Relaxed structures: β-Al0.25In0.5Ga1.25O3/β-Al0.5In0.5GaO3 on β-Al0.5In0.5GaO3(−201)

Each layer is strained to the substrate's lattice, and an alloy is one ordered cell. In a superlattice, the layers' middles were held while the interfaces relaxed.

Bulk beta-Al0.25In0.5Ga1.25O3, strained in its (-201) plane (Al0.25In0.5Ga1.25O3), relaxed in r2SCAN:
{"group": "Pm", "cell": {"a": 5.924, "b": 3.1, "c": 12.532, "beta": 103.41}, "sites": [["Al", "1b", 0.6983, 0.5, 0.8507], ["Ga", "1a", 0.2051, 0, 0.909], ["Ga", "1a", 0.7867, 0, 0.0832], ["Ga", "1b", 0.2033, 0.5, 0.4044], ["Ga", "1b", 0.2987, 0.5, 0.1471], ["Ga", "1b", 0.8005, 0.5, 0.599], ["In", "1a", 0.3284, 0, 0.663], ["In", "1a", 0.6756, 0, 0.3384], ["O", "1a", 0.0997, 0, 0.1525], ["O", "1a", 0.257, 0, 0.4872], ["O", "1a", 0.4576, 0, 0.8405], ["O", "1a", 0.548, 0, 0.1594], ["O", "1a", 0.7463, 0, 0.5163], ["O", "1a", 0.8882, 0, 0.8473], ["O", "1b", 0.0997, 0.5, 0.6746], ["O", "1b", 0.2511, 0.5, 0.9908], ["O", "1b", 0.4124, 0.5, 0.3155], ["O", "1b", 0.5941, 0.5, 0.69], ["O", "1b", 0.7448, 0.5, 0.0014], ["O", "1b", 0.9045, 0.5, 0.3298]]}

A superlattice of the two layers (9 Al, 27 Ga, 12 In and 72 O atoms), relaxed in r2SCAN:
120
Lattice="15.1189 0 0 0 3.1 0 5.9461 0 28.5367" pbc="T T T"
In 5.076 0 0.011
In 10.045 0 0.017
Al 2.233 1.55 0.031
O 13.517 0 0.93
O 11.199 1.55 1.026
O 3.17 0 1.087
O 5.828 1.55 1.174
O 8.35 0 1.348
O 0.858 1.55 1.256
Ga 15.146 0 1.827
Ga 7.489 1.55 1.881
Ga 11.166 1.55 2.88
Ga 3.423 0 2.953
O 10.302 0 3.405
O 2.621 1.55 3.546
O 12.823 1.55 3.591
O 15.433 0 3.698
O 7.504 1.55 3.731
O 5.084 0 3.791
In 8.616 0 4.771
In 13.539 0 4.781
Al 1.236 1.55 4.762
Ga 5.74 1.55 4.793
O 1.873 0 5.702
O 14.686 1.55 5.799
O 6.717 0 5.871
O 9.347 1.55 5.947
O 11.86 0 6.127
O 4.309 1.55 6.064
Ga 3.484 0 6.626
Ga 11 1.55 6.661
Ga 6.935 0 7.739
Ga 14.671 1.55 7.654
O 13.81 0 8.186
O 6.124 1.55 8.321
O 16.333 1.55 8.362
O 3.813 0 8.487
O 11.011 1.55 8.51
O 8.594 0 8.572
In 12.117 0 9.542
Al 4.739 1.55 9.535
In 17.04 0 9.565
Ga 9.247 1.55 9.574
O 5.375 0 10.479
O 10.219 0 10.644
O 3.072 1.55 10.573
O 12.847 1.55 10.716
O 7.811 1.55 10.839
O 15.364 0 10.896
Ga 6.988 0 11.399
Ga 14.501 1.55 11.421
Ga 3.061 1.55 12.424
Ga 10.444 0 12.51
O 17.32 0 12.955
O 4.716 1.55 13.142
O 9.63 1.55 13.09
O 7.316 0 13.26
O 12.106 0 13.334
O 14.517 1.55 13.266
In 5.425 0 14.341
In 15.621 0 14.298
Al 8.245 1.55 14.306
Ga 12.762 1.55 14.337
O 8.883 0 15.247
O 6.576 1.55 15.346
O 13.736 0 15.406
O 16.34 1.55 15.483
O 11.322 1.55 15.59
O 3.741 0 15.684
Ga 10.505 0 16.153
Ga 17.988 1.55 16.199
Ga 6.562 1.55 17.198
Ga 13.996 0 17.275
O 5.691 0 17.718
O 13.165 1.55 17.833
O 8.222 1.55 17.903
O 10.843 0 18.008
O 17.951 1.55 18.049
O 15.634 0 18.148
In 3.983 0 19.049
Al 11.785 1.55 19.049
In 8.953 0 19.089
Al 16.276 1.55 19.088
O 12.43 0 19.988
O 17.21 0 20.134
O 10.111 1.55 20.084
O 4.723 1.55 20.222
O 14.893 1.55 20.296
O 7.253 0 20.418
Ga 14.07 0 20.867
Ga 6.379 1.55 20.93
Ga 10.078 1.55 21.936
Ga 17.506 0 22
O 9.204 0 22.449
O 11.734 1.55 22.645
O 16.683 1.55 22.57
O 14.366 0 22.733
O 6.346 1.55 22.783
O 19.146 0 22.879
In 7.504 0 23.791
In 12.474 0 23.818
Al 15.304 1.55 23.788
Al 19.791 1.55 23.818
O 15.951 0 24.722
O 13.627 1.55 24.823
O 5.61 0 24.873
O 8.245 1.55 24.966
O 18.412 1.55 25.034
O 10.769 0 25.16
Ga 17.588 0 25.606
Ga 9.9 1.55 25.683
Ga 5.9 0 26.742
Ga 13.591 1.55 26.679
O 12.716 0 27.192
O 20.199 1.55 27.313
O 15.253 1.55 27.377
O 17.884 0 27.472
O 9.863 1.55 27.538
O 7.537 0 27.63
Al 18.818 1.55 28.529
